Relaxed structures: Ia-3 Dy2O3(110) on Fm-3m GeTe(100)

2 cells of Dy2O3(110) on 9 of GeTe(100), with [1-1-1] along [01-3]; the film is strained by +3.3% and −2.6% in the plane and −0.2% along its normal. The learned potential PET-MAD placed the film on the substrate, for up to three pairs of terminations. DFT then relaxed up to 6 Å on each side of the interface, with the rest of the substrate held and the rest of the film rigid, and the same atoms of each slab alone.

The strained slab of Ia-3 Dy2O3(110) alone (80 Dy and 120 O atoms), relaxed in r2SCAN+rVV10:
200
Lattice="4.2036 8.4071 0 -16.8142 4.2036 0 0 0 30.24" pbc="T T F"
O -6.016 1.998 6.573
O -11.149 4.92 6.565
Dy -15.752 5.335 6.625
O -0.639 7.022 6.565
Dy -5.243 7.437 6.625
O -12.322 8.303 6.573
O -0.176 2.933 6.745
O -14.221 3.776 6.727
O -3.712 5.877 6.726
O -6.481 9.239 6.744
Dy -10.282 2.979 6.812
Dy -5.038 4.011 6.844
Dy 0.227 5.081 6.812
Dy -11.343 10.316 6.844
O -3.33 2.756 6.921
O -9.635 9.062 6.921
O -6.511 5.808 6.961
Dy -10.572 7.016 7.005
Dy -0.063 9.118 7.005
O -12.816 12.113 6.961
O -8.684 3.309 8.172
Dy -12.831 4.628 8.173
O 1.825 5.411 8.172
Dy -2.322 6.73 8.173
O -14.598 6.131 8.282
O -4.089 8.233 8.281
Dy -1.782 2.757 8.409
Dy -8.087 9.063 8.409
Dy -7.054 1.777 8.506
O -8.876 6.928 8.503
Dy -13.359 8.082 8.506
O 1.633 9.03 8.503
O -0.999 4.969 8.554
O -7.305 11.275 8.554
Dy -7.562 5.21 8.818
O -11.719 6.598 8.841
Dy 2.946 7.311 8.818
O -1.21 8.7 8.84
O -5.825 3.689 8.859
O -12.131 9.994 8.859
O -3.232 2.774 10.231
Dy -9.922 2.857 10.184
O -13.781 4.099 10.203
Dy 0.586 4.959 10.184
O -3.272 6.201 10.203
O -9.537 9.079 10.231
O -0.357 2.826 10.307
O -6.662 9.132 10.307
Dy -15.354 5.789 10.398
Dy -10.112 6.899 10.422
Dy -4.845 7.891 10.398
Dy 0.397 9.001 10.422
O -6.253 6.089 10.478
O -14.419 7.953 10.547
O -3.91 10.055 10.547
O -12.558 12.394 10.478
Dy -4.653 4.414 10.643
O -9.019 4.918 10.601
O 1.49 7.02 10.601
Dy -10.958 10.719 10.643
O -11.696 6.397 11.94
O -1.188 8.499 11.94
O -11.07 2.994 12.042
Dy -1.777 3.045 12.026
O -0.562 5.096 12.042
Dy -8.082 9.35 12.026
O -6.194 3.636 12.143
O -12.499 9.941 12.143
Dy -12.802 4.399 12.259
Dy -7.549 5.451 12.259
Dy -2.293 6.5 12.259
Dy 2.96 7.553 12.259
O -2.598 0.958 12.378
O -8.903 7.264 12.378
O -14.534 5.803 12.475
Dy -13.316 7.855 12.492
O -4.025 7.904 12.475
Dy -2.807 9.957 12.492
O -3.399 4.501 12.578
O -9.704 10.806 12.578
O -6.1 5.977 13.937
Dy -10.42 6.497 13.883
Dy 0.089 8.599 13.883
O -12.405 12.282 13.937
O -0.702 2.959 13.979
O -7.007 9.264 13.979
Dy -10.25 3.005 14.139
Dy -4.981 4.024 14.111
O -8.846 4.821 14.052
Dy 0.259 5.107 14.139
O 1.663 6.923 14.052
Dy -11.287 10.329 14.111
O -14.734 8.078 14.208
O -4.225 10.18 14.208
O -5.537 1.829 14.279
O -11.789 4.704 14.298
O -1.28 6.806 14.298
O -11.843 8.135 14.279
Dy -15.701 5.918 14.367
Dy -5.192 8.02 14.367
O -3.006 0.892 15.732
O -3.398 4.349 15.662
Dy -7.567 5.7 15.732
O -9.312 7.198 15.732
Dy 2.942 7.802 15.732
O -9.703 10.654 15.662
O -14.092 5.902 15.929
O -3.583 8.004 15.929
Dy -7.022 1.774 15.988
Dy -1.767 2.823 15.987
O -6.258 3.949 16.049
Dy -13.327 8.079 15.988
Dy -8.072 9.128 15.987
O -12.564 10.254 16.049
Dy -12.782 4.149 16.244
O -0.529 4.754 16.242
Dy -2.273 6.251 16.244
O -6.834 11.059 16.242
O -0.138 1.298 16.313
O -6.443 7.604 16.313
Dy -4.646 3.934 17.608
Dy -10.951 10.239 17.608
O -8.562 5.142 17.678
O 1.947 7.244 17.678
O -14.813 8.019 17.696
O -4.304 10.121 17.696
O -5.615 1.77 17.767
Dy -10.099 6.845 17.836
O -11.92 8.075 17.767
Dy 0.41 8.947 17.836
O -11.504 5.027 17.926
Dy -15.367 5.827 17.865
O -0.995 7.128 17.926
Dy -4.858 7.929 17.865
O -2.833 2.687 17.997
O -14.249 3.871 18.038
O -3.74 5.973 18.038
O -9.139 8.992 17.997
Dy -9.931 3.352 18.093
Dy 0.578 5.454 18.093
O -0.144 1.163 19.388
O -6.449 7.468 19.388
Dy -7.027 2 19.491
O -5.817 4.048 19.496
Dy -13.332 8.305 19.491
O -12.122 10.353 19.496
O -0.934 4.681 19.621
O -7.239 10.986 19.621
Dy -12.788 4.398 19.712
Dy -7.559 5.448 19.702
Dy -2.279 6.5 19.712
Dy 2.95 7.55 19.702
O -14.143 6.218 19.809
O -3.634 8.32 19.809
Dy -1.754 2.589 19.923
Dy -8.059 8.894 19.923
O -9.287 6.858 19.967
O 1.222 8.96 19.967
O -8.667 3.442 20.053
O 1.841 5.544 20.053
O -5.896 1.911 21.426
O -11.348 4.929 21.438
Dy -15.621 5.472 21.351
O -0.839 7.031 21.438
Dy -5.113 7.573 21.351
O -12.201 8.216 21.426
O -14.107 3.789 21.464
O -3.598 5.891 21.464
Dy -4.969 4.077 21.611
Dy -11.274 10.383 21.611
O -3.15 2.809 21.714
Dy -10.247 2.983 21.685
Dy 0.262 5.084 21.685
O -6.543 5.76 21.72
O -9.455 9.115 21.714
O -12.848 12.065 21.72
O -0.304 2.873 21.755
O -6.609 9.178 21.755
Dy -10.383 6.951 22.004
Dy 0.126 9.053 22.004
O -8.607 3.388 23.085
Dy -12.777 4.755 23.14
O 1.902 5.49 23.085
O -14.489 6.229 23.063
Dy -2.268 6.857 23.14
O -3.98 8.331 23.063
Dy -6.956 1.783 23.325
Dy -1.747 2.843 23.305
Dy -13.262 8.088 23.325
Dy -8.052 9.148 23.305
O -2.324 0.712 23.502
O -1.3 4.933 23.485
Dy -7.507 5.13 23.532
O -8.63 7.018 23.502
Dy 3.002 7.231 23.532
O -7.606 11.238 23.485
O -5.822 3.772 23.645
O -12.128 10.078 23.645
O -11.752 6.578 23.703
O -1.243 8.679 23.703
